Relaxed crystal structures

CdZn2P2 (P-3m1), relaxed in r2SCAN:
{"group": "P-3m1", "cell": {"a": 3.961, "c": 6.687}, "sites": [["Cd", "1a", 0, 0, 0], ["Zn", "2d", "1/3", "2/3", 0.3703], ["P", "2d", "1/3", "2/3", 0.7477]]}

MgZn2Sb2 (P-3m1), relaxed in r2SCAN:
{"group": "P-3m1", "cell": {"a": 4.333, "c": 7.209}, "sites": [["Mg", "1a", 0, 0, 0], ["Zn", "2d", "1/3", "2/3", 0.3801], ["Sb", "2d", "1/3", "2/3", 0.762]]}

BaZn2Sb2 (P-3m1), relaxed in r2SCAN:
{"group": "P-3m1", "cell": {"a": 4.577, "c": 8.016}, "sites": [["Ba", "1a", 0, 0, 0], ["Zn", "2d", "1/3", "2/3", 0.3678], ["Sb", "2d", "1/3", "2/3", 0.7163]]}

MgZn2As2 (P42/nmc), relaxed in r2SCAN:
{"group": "P4_2/nmc", "origin": 1, "cell": {"a": 8.446, "c": 11.941}, "sites": [["Mg", "8g", 0, 0.23, 0.1136], ["Zn", "8g", 0, 0.2679, 0.3812], ["Zn", "8g", 0, 0.2479, 0.6386], ["As", "4c", 0, 0, 0.2564], ["As", "4d", 0, 0.5, 0.2475], ["As", "8f", 0.2593, 0.2593, 0]]}

MgZn2As2 (Ibca), relaxed in r2SCAN:
{"group": "Ibca", "cell": {"a": 11.832, "b": 11.841, "c": 12.134}, "sites": [["Mg", "16f", 0.3902, 0.1425, 0.3774], ["Zn", "16f", 0.3724, 0.3889, 0.1376], ["Zn", "16f", 0.139, 0.3754, 0.3818], ["As", "8b", 0.25, 0.25, 0.25], ["As", "8c", 0.9933, 0, 0.25], ["As", "8d", 0.25, 0.9938, 0], ["As", "8e", 0, 0.25, 0.9733]]}
